Relaxed structures from a DFT study of the reaction BH3(g) → BH2* + H* (dissociative adsorption; BH2 goes to the Sn atom and H to the Ge atom) at the two atoms of one dimer (bare Ge and bare Sn) on clean Ge(001)-2×1

They can include metastable forms and reference structures, such as a clean host or a free molecule. Learned potentials proposed many of the starting structures, and made any amorphous part.

A slab (BGe111H35Sn), relaxed in r2SCAN+rVV10 with the first 64 atoms held:
148
Lattice="16.001 0 0 0 16.001 0 0 0 25" pbc="T T F"
H 2 0.829 6
H 6 0.829 6
H 10.001 0.829 6
H 14.001 0.829 6
H 2 3.171 6
H 6 3.171 6
H 10.001 3.171 6
H 14.001 3.171 6
H 2 4.829 6
H 6 4.829 6
H 10.001 4.829 6
H 14.001 4.829 6
H 2 7.171 6
H 6 7.171 6
H 10.001 7.171 6
H 14.001 7.171 6
H 2 8.83 6
H 6 8.83 6
H 10.001 8.83 6
H 14.001 8.83 6
H 2 11.172 6
H 6 11.172 6
H 10.001 11.172 6
H 14.001 11.172 6
H 2 12.83 6
H 6 12.83 6
H 10.001 12.83 6
H 14.001 12.83 6
H 2 15.172 6
H 6 15.172 6
H 10.001 15.172 6
H 14.001 15.172 6
Ge 2 2 7
Ge 6 2 7
Ge 10.001 2 7
Ge 14.001 2 7
Ge 2 6 7
Ge 6 6 7
Ge 10.001 6 7
Ge 14.001 6 7
Ge 2 10.001 7
Ge 6 10.001 7
Ge 10.001 10.001 7
Ge 14.001 10.001 7
Ge 2 14.001 7
Ge 6 14.001 7
Ge 10.001 14.001 7
Ge 14.001 14.001 7
Ge 0 2 8.414
Ge 4 2 8.414
Ge 8.001 2 8.414
Ge 12.001 2 8.414
Ge 0 6 8.414
Ge 4 6 8.414
Ge 8.001 6 8.414
Ge 12.001 6 8.414
Ge 0 10.001 8.414
Ge 4 10.001 8.414
Ge 8.001 10.001 8.414
Ge 12.001 10.001 8.414
Ge 0 14.001 8.414
Ge 4 14.001 8.414
Ge 8.001 14.001 8.414
Ge 12.001 14.001 8.414
Ge 4.06 0 9.823
Ge 15.988 0.001 9.824
Ge 4.013 3.999 9.825
Ge 7.963 4.002 9.835
Ge 12.008 4.001 9.832
Ge 15.936 3.999 9.827
Ge 4.057 8.001 9.822
Ge 7.981 8.005 9.814
Ge 12.064 8.004 9.821
Ge 15.981 8 9.827
Ge 4.014 12.002 9.824
Ge 7.946 12 9.83
Ge 12.008 11.999 9.831
Ge 15.941 12.004 9.82
Ge 7.98 15.995 9.812
Ge 12.068 15.997 9.817
Ge 2.031 0.001 11.146
Ge 1.968 3.999 11.147
Ge 2.028 8 11.144
Ge 10.021 8.007 11.121
Ge 1.969 12.001 11.144
Ge 10.025 15.983 11.112
Ge 9.983 4.01 11.193
Ge 9.969 11.982 11.174
Ge 14.033 0.004 11.328
Ge 5.981 3.997 11.318
Ge 13.969 3.997 11.334
Ge 6.027 8.005 11.32
Ge 14.026 8 11.337
Ge 5.972 12.005 11.326
Ge 13.976 12.008 11.32
Ge 6.03 15.996 11.323
Ge 2 1.999 12.539
Ge 10.036 1.951 12.51
Ge 2 6.001 12.534
Ge 10.041 6.056 12.541
Ge 2.001 10 12.534
Ge 2.003 14.001 12.533
Ge 10.009 14.006 12.534
Ge 10.007 9.965 12.556
Ge 5.993 1.997 12.778
Ge 13.992 1.994 12.802
Ge 5.986 5.999 12.771
Ge 13.992 5.996 12.799
Ge 5.994 10.004 12.781
Ge 14.007 10.016 12.778
Ge 6.001 14.003 12.793
Ge 14.007 14.006 12.787
Ge 11.89 1.817 14.121
Ge 3.915 1.872 14.134
Ge 8.105 2.024 14.077
Ge 0.084 2.128 14.132
Ge 0.085 5.87 14.127
Ge 8.087 5.979 14.079
Ge 3.912 6.133 14.13
Ge 11.914 6.149 14.145
Ge 3.914 9.875 14.126
Ge 11.938 9.924 14.13
Ge 0.086 10.133 14.125
Ge 8.072 10.129 14.127
Ge 0.092 13.873 14.128
Ge 8.094 13.87 14.128
Ge 3.914 14.133 14.13
Ge 11.929 14.168 14.134
Ge 0.99 0.001 14.918
Ge 3.016 4.003 14.917
Ge 0.983 8.001 14.91
Ge 3.013 12.004 14.914
Ge 11.014 12.045 14.873
Ge 11.152 3.982 14.984
Ge 8.928 8.047 15.035
Ge 9.03 15.956 14.975
Ge 8.685 4.001 15.394
Ge 3.381 0 15.747
Ge 0.626 4.001 15.743
Ge 3.376 8.006 15.74
Ge 0.626 12.001 15.74
Ge 8.636 12.001 15.724
Ge 11.427 15.998 15.792
Sn 11.482 8.038 16.045
H 11.283 3.982 16.697
B 9.966 4.004 17.071
H 9.915 5.061 17.631
H 9.895 2.966 17.66

A slab (BGe111H35Sn), relaxed in r2SCAN+rVV10 with the first 64 atoms held:
148
Lattice="16.001 0 0 0 16.001 0 0 0 25" pbc="T T F"
H 2 0.829 6
H 6 0.829 6
H 10.001 0.829 6
H 14.001 0.829 6
H 2 3.171 6
H 6 3.171 6
H 10.001 3.171 6
H 14.001 3.171 6
H 2 4.829 6
H 6 4.829 6
H 10.001 4.829 6
H 14.001 4.829 6
H 2 7.171 6
H 6 7.171 6
H 10.001 7.171 6
H 14.001 7.171 6
H 2 8.83 6
H 6 8.83 6
H 10.001 8.83 6
H 14.001 8.83 6
H 2 11.172 6
H 6 11.172 6
H 10.001 11.172 6
H 14.001 11.172 6
H 2 12.83 6
H 6 12.83 6
H 10.001 12.83 6
H 14.001 12.83 6
H 2 15.172 6
H 6 15.172 6
H 10.001 15.172 6
H 14.001 15.172 6
Ge 2 2 7
Ge 6 2 7
Ge 10.001 2 7
Ge 14.001 2 7
Ge 2 6 7
Ge 6 6 7
Ge 10.001 6 7
Ge 14.001 6 7
Ge 2 10.001 7
Ge 6 10.001 7
Ge 10.001 10.001 7
Ge 14.001 10.001 7
Ge 2 14.001 7
Ge 6 14.001 7
Ge 10.001 14.001 7
Ge 14.001 14.001 7
Ge 0 2 8.414
Ge 4 2 8.414
Ge 8.001 2 8.414
Ge 12.001 2 8.414
Ge 0 6 8.414
Ge 4 6 8.414
Ge 8.001 6 8.414
Ge 12.001 6 8.414
Ge 0 10.001 8.414
Ge 4 10.001 8.414
Ge 8.001 10.001 8.414
Ge 12.001 10.001 8.414
Ge 0 14.001 8.414
Ge 4 14.001 8.414
Ge 8.001 14.001 8.414
Ge 12.001 14.001 8.414
Ge 4.064 0 9.822
Ge 7.987 0 9.829
Ge 12.066 0 9.824
Ge 15.989 0 9.825
Ge 4.015 3.998 9.822
Ge 7.942 4.003 9.831
Ge 12.008 3.999 9.825
Ge 15.951 3.997 9.818
Ge 4.063 8 9.823
Ge 7.972 8.001 9.823
Ge 12.048 8 9.819
Ge 15.993 8.001 9.828
Ge 4.016 12.001 9.823
Ge 7.943 11.999 9.83
Ge 12.009 12.002 9.824
Ge 15.951 12.004 9.818
Ge 2.034 0.002 11.143
Ge 10.038 0 11.149
Ge 1.974 4.005 11.149
Ge 10.019 8 11.139
Ge 1.974 11.997 11.149
Ge 9.975 4.011 11.166
Ge 2.037 8.002 11.154
Ge 9.976 11.988 11.165
Ge 6.027 0 11.332
Ge 14.032 0 11.33
Ge 5.966 4.004 11.328
Ge 13.978 3.98 11.304
Ge 6.018 8 11.338
Ge 14.017 8.001 11.313
Ge 5.967 11.997 11.329
Ge 13.978 12.022 11.304
Ge 2.001 2.001 12.533
Ge 9.991 1.999 12.549
Ge 2.008 6.002 12.548
Ge 9.933 6.024 12.547
Ge 9.933 9.975 12.548
Ge 2 14.002 12.53
Ge 9.991 14.001 12.547
Ge 2.009 10.001 12.55
Ge 14.041 5.982 12.743
Ge 14.042 10.02 12.742
Ge 5.99 2.002 12.786
Ge 14.006 1.999 12.793
Ge 6.001 5.99 12.796
Ge 6.003 10.008 12.795
Ge 5.99 13.999 12.788
Ge 14.006 14.003 12.794
Ge 11.924 1.828 14.141
Ge 3.909 1.874 14.131
Ge 0.091 2.13 14.131
Ge 8.067 2.13 14.138
Ge 0.085 5.866 14.13
Ge 11.961 5.915 14.071
Ge 8.071 5.955 14.149
Ge 3.923 6.14 14.148
Ge 3.926 9.86 14.149
Ge 0.084 10.132 14.131
Ge 11.962 10.088 14.071
Ge 0.092 13.869 14.129
Ge 8.068 13.869 14.137
Ge 3.907 14.127 14.129
Ge 11.922 14.175 14.139
Ge 8.072 10.041 14.151
Ge 0.99 -0.001 14.914
Ge 8.966 -0.001 14.923
Ge 10.915 3.891 14.906
Ge 3.016 4.009 14.921
Ge 0.979 7.999 14.898
Ge 3.016 11.992 14.918
Ge 10.915 12.113 14.907
Sn 10.847 8.003 15.198
Ge 8.164 7.997 15.569
Ge 3.379 -0.001 15.744
Ge 0.618 3.998 15.748
Ge 8.55 4.031 15.732
Ge 0.619 12.001 15.747
Ge 8.549 11.968 15.733
Ge 11.362 0.001 15.761
Ge 3.366 8 15.778
H 5.96 8.012 16.551
B 6.969 7.994 17.255
H 7.135 6.95 17.829
H 7.159 9.021 17.85

A slab (BGe111H35Sn), relaxed in r2SCAN+rVV10 with the first 64 atoms held:
148
Lattice="16.001 0 0 0 16.001 0 0 0 25" pbc="T T F"
H 2 0.829 6
H 6 0.829 6
H 10.001 0.829 6
H 14.001 0.829 6
H 2 3.171 6
H 6 3.171 6
H 10.001 3.171 6
H 14.001 3.171 6
H 2 4.829 6
H 6 4.829 6
H 10.001 4.829 6
H 14.001 4.829 6
H 2 7.171 6
H 6 7.171 6
H 10.001 7.171 6
H 14.001 7.171 6
H 2 8.83 6
H 6 8.83 6
H 10.001 8.83 6
H 14.001 8.83 6
H 2 11.172 6
H 6 11.172 6
H 10.001 11.172 6
H 14.001 11.172 6
H 2 12.83 6
H 6 12.83 6
H 10.001 12.83 6
H 14.001 12.83 6
H 2 15.172 6
H 6 15.172 6
H 10.001 15.172 6
H 14.001 15.172 6
Ge 2 2 7
Ge 6 2 7
Ge 10.001 2 7
Ge 14.001 2 7
Ge 2 6 7
Ge 6 6 7
Ge 10.001 6 7
Ge 14.001 6 7
Ge 2 10.001 7
Ge 6 10.001 7
Ge 10.001 10.001 7
Ge 14.001 10.001 7
Ge 2 14.001 7
Ge 6 14.001 7
Ge 10.001 14.001 7
Ge 14.001 14.001 7
Ge 0 2 8.414
Ge 4 2 8.414
Ge 8.001 2 8.414
Ge 12.001 2 8.414
Ge 0 6 8.414
Ge 4 6 8.414
Ge 8.001 6 8.414
Ge 12.001 6 8.414
Ge 0 10.001 8.414
Ge 4 10.001 8.414
Ge 8.001 10.001 8.414
Ge 12.001 10.001 8.414
Ge 0 14.001 8.414
Ge 4 14.001 8.414
Ge 8.001 14.001 8.414
Ge 12.001 14.001 8.414
Ge 7.989 0.002 9.828
Ge 12.069 0.001 9.824
Ge 15.994 -0.001 9.821
Ge 4.01 3.998 9.821
Ge 7.941 4.001 9.826
Ge 12.015 4.001 9.826
Ge 15.942 3.998 9.819
Ge 4.058 8.002 9.818
Ge 7.986 8.001 9.825
Ge 12.064 8 9.826
Ge 15.986 8.001 9.825
Ge 4.011 12.001 9.823
Ge 7.94 12 9.829
Ge 12.007 11.999 9.832
Ge 15.939 12.003 9.819
Ge 4.063 15.999 9.82
Ge 2.035 0 11.145
Ge 10.04 0.009 11.148
Ge 1.968 3.998 11.145
Ge 2.031 8 11.143
Ge 10.032 8.007 11.146
Ge 1.966 12.002 11.143
Ge 9.972 4.019 11.154
Ge 9.964 11.988 11.17
Ge 5.967 3.994 11.319
Ge 13.978 3.995 11.32
Ge 6.022 8.005 11.318
Ge 14.031 8.003 11.332
Ge 5.967 12.002 11.325
Ge 13.974 12.005 11.321
Ge 6.026 15.994 11.324
Ge 14.04 15.997 11.323
Ge 2.004 1.999 12.537
Ge 10.002 2.018 12.541
Ge 2.003 5.999 12.532
Ge 10.002 6.022 12.549
Ge 1.998 10.001 12.532
Ge 2 14.001 12.533
Ge 10.003 14.01 12.542
Ge 10.002 9.978 12.571
Ge 5.984 1.992 12.776
Ge 14.016 1.993 12.78
Ge 5.976 6 12.763
Ge 14.014 5.99 12.777
Ge 5.989 10.003 12.781
Ge 14.003 10.013 12.782
Ge 5.994 13.999 12.791
Ge 14.007 14.001 12.788
Ge 11.94 1.829 14.126
Ge 3.913 1.867 14.133
Ge 0.092 2.127 14.13
Ge 8.066 2.075 14.106
Ge 0.09 5.864 14.123
Ge 8.05 5.911 14.088
Ge 3.911 6.13 14.126
Ge 11.941 6.088 14.119
Ge 3.91 9.869 14.125
Ge 11.938 9.908 14.143
Ge 0.084 10.13 14.123
Ge 8.06 10.116 14.135
Ge 0.089 13.87 14.129
Ge 8.079 13.862 14.132
Ge 3.91 14.131 14.131
Ge 11.924 14.146 14.132
Ge 3.022 3.999 14.919
Ge 11.089 3.957 14.887
Ge 0.983 7.998 14.906
Ge 3.012 11.999 14.913
Ge 11.014 12.026 14.887
Ge 0.991 15.998 14.917
Ge 8.99 15.976 14.931
Ge 8.884 7.998 15.001
Ge 8.659 4.001 15.562
Ge 0.626 3.999 15.745
Ge 3.376 7.999 15.742
Ge 0.621 11.997 15.742
Ge 8.631 11.993 15.733
Ge 3.381 -0.001 15.751
Ge 11.386 15.994 15.758
Sn 11.439 7.986 16.016
H 6.829 4.244 17.378
B 8.028 4.165 17.542
H 8.563 5.196 17.886
H 8.425 3.157 18.072
